Relaxed structures: CsRbGe2F6

In CsRbGe2F6, every Ge atom was replaced by Sn or Pb. Each began in the structure of CsRbGe2F6, and the atoms and the lattice relaxed within its symmetry.

CsRbGe2F6 (Pm), relaxed in PBEsol (our DFT code):
{"group": "Pm", "cell": {"a": 5.017, "b": 5.907, "c": 7.461, "beta": 107.87}, "sites": [["Cs", "1a", 0.1568, 0, 0.2994], ["F", "1a", 0.8012, 0, 0.8471], ["F", "1b", 0.2011, 0.5, 0.1248], ["F", "2c", 0.3256, 0.2263, 0.6874], ["F", "2c", 0.6675, 0.2804, 0.3257], ["Ge", "1a", 0.4416, 0, 0.866], ["Ge", "1b", 0.5762, 0.5, 0.1393], ["Rb", "1b", 0.8367, 0.5, 0.6972]]}

CsRbGe2F6 (Pm), relaxed in WC (GPAW):
{"group": "Pm", "cell": {"a": 5.017, "b": 5.915, "c": 7.466, "beta": 107.83}, "sites": [["Cs", "1a", 0.1576, 0, 0.2999], ["F", "1a", 0.8037, 0, 0.8499], ["F", "1b", 0.1985, 0.5, 0.1235], ["F", "2c", 0.3266, 0.2265, 0.6889], ["F", "2c", 0.6672, 0.2801, 0.3238], ["Ge", "1a", 0.4424, 0, 0.8685], ["Ge", "1b", 0.5745, 0.5, 0.1367], ["Rb", "1b", 0.8357, 0.5, 0.6963]]}

CsRbGe2F6 (Pm), relaxed in LDA (SIESTA):
{"group": "Pm", "cell": {"a": 4.716, "b": 5.749, "c": 7.14, "beta": 107.71}, "sites": [["Cs", "1a", 0.1594, 0, 0.3043], ["F", "1a", 0.8346, 0, 0.8473], ["F", "1b", 0.1647, 0.5, 0.1219], ["F", "2c", 0.3252, 0.2343, 0.6871], ["F", "2c", 0.6704, 0.2767, 0.3275], ["Ge", "1a", 0.4484, 0, 0.8762], ["Ge", "1b", 0.5689, 0.5, 0.1271], ["Rb", "1b", 0.8329, 0.5, 0.694]]}

CsRbPb2F6 (Pm), unstable to distortion according to a learned potential, relaxed in WC (GPAW):
{"group": "Pm", "cell": {"a": 4.665, "b": 6.287, "c": 8.285, "beta": 94.13}, "sites": [["Cs", "1a", 0.2356, 0, 0.3767], ["F", "1a", 0.79, 0, 0.8361], ["F", "1b", 0.2097, 0.5, 0.1599], ["F", "2c", 0.2715, 0.2439, 0.6867], ["F", "2c", 0.7289, 0.2682, 0.3187], ["Pb", "1a", 0.2922, 0, 0.8706], ["Pb", "1b", 0.7071, 0.5, 0.1271], ["Rb", "1b", 0.7646, 0.5, 0.6187]]}

CsRbPb2F6 (Pm), unstable to distortion according to a learned potential, relaxed in r2SCAN (our DFT code):
{"group": "Pm", "cell": {"a": 4.656, "b": 6.221, "c": 8.147, "beta": 92.12}, "sites": [["Cs", "1a", 0.2422, 0, 0.3829], ["F", "1a", 0.7706, 0, 0.8329], ["F", "1b", 0.2294, 0.5, 0.1588], ["F", "2c", 0.2622, 0.2475, 0.6977], ["F", "2c", 0.7381, 0.2673, 0.3084], ["Pb", "1a", 0.2719, 0, 0.8833], ["Pb", "1b", 0.7276, 0.5, 0.1133], ["Rb", "1b", 0.7578, 0.5, 0.6167]]}

CsRbPb2F6 (Pm), unstable to distortion according to a learned potential, relaxed in HSE06 (our DFT code):
{"group": "Pm", "cell": {"a": 4.698, "b": 6.406, "c": 8.699, "beta": 91.12}, "sites": [["Cs", "1a", 0.2455, 0, 0.3803], ["F", "1a", 0.7627, 0, 0.8245], ["F", "1b", 0.2374, 0.5, 0.1709], ["F", "2c", 0.257, 0.2401, 0.6811], ["F", "2c", 0.7431, 0.2718, 0.3243], ["Pb", "1a", 0.2622, 0, 0.8552], ["Pb", "1b", 0.7377, 0.5, 0.143], ["Rb", "1b", 0.7542, 0.5, 0.6152]]}

CsRbSn2F6 (Pm), held on the lattice of CsRbGe2F6, relaxed in PBEsol (our DFT code):
{"group": "Pm", "cell": {"a": 5.017, "b": 5.907, "c": 7.461, "beta": 107.87}, "sites": [["Cs", "1a", 0.1624, 0, 0.3141], ["F", "1a", 0.8398, 0, 0.8498], ["F", "1b", 0.159, 0.5, 0.1254], ["F", "2c", 0.3234, 0.2418, 0.6778], ["F", "2c", 0.673, 0.2682, 0.3351], ["Rb", "1b", 0.8321, 0.5, 0.6819], ["Sn", "1a", 0.4442, 0, 0.8791], ["Sn", "1b", 0.5697, 0.5, 0.124]]}

CsRbSn2F6 (Pm), held on the lattice of CsRbGe2F6, relaxed in r2SCAN (our DFT code):
{"group": "Pm", "cell": {"a": 5.085, "b": 5.88, "c": 7.497, "beta": 108.48}, "sites": [["Cs", "1a", 0.1603, 0, 0.3101], ["F", "1a", 0.8262, 0, 0.8395], ["F", "1b", 0.1737, 0.5, 0.1286], ["F", "2c", 0.319, 0.2415, 0.6753], ["F", "2c", 0.6746, 0.2689, 0.3397], ["Rb", "1b", 0.8333, 0.5, 0.6874], ["Sn", "1a", 0.4434, 0, 0.8745], ["Sn", "1b", 0.576, 0.5, 0.13]]}

CsRbSn2F6 (Pm), held on the lattice of CsRbGe2F6, relaxed in HSE06 (our DFT code):
{"group": "Pm", "cell": {"a": 5.114, "b": 6.029, "c": 7.676, "beta": 107.24}, "sites": [["Cs", "1a", 0.1663, 0, 0.3187], ["F", "1a", 0.8212, 0, 0.8387], ["F", "1b", 0.1782, 0.5, 0.1405], ["F", "2c", 0.3218, 0.2363, 0.6793], ["F", "2c", 0.6748, 0.2726, 0.3326], ["Rb", "1b", 0.8283, 0.5, 0.6754], ["Sn", "1a", 0.4409, 0, 0.8721], ["Sn", "1b", 0.5719, 0.5, 0.1308]]}
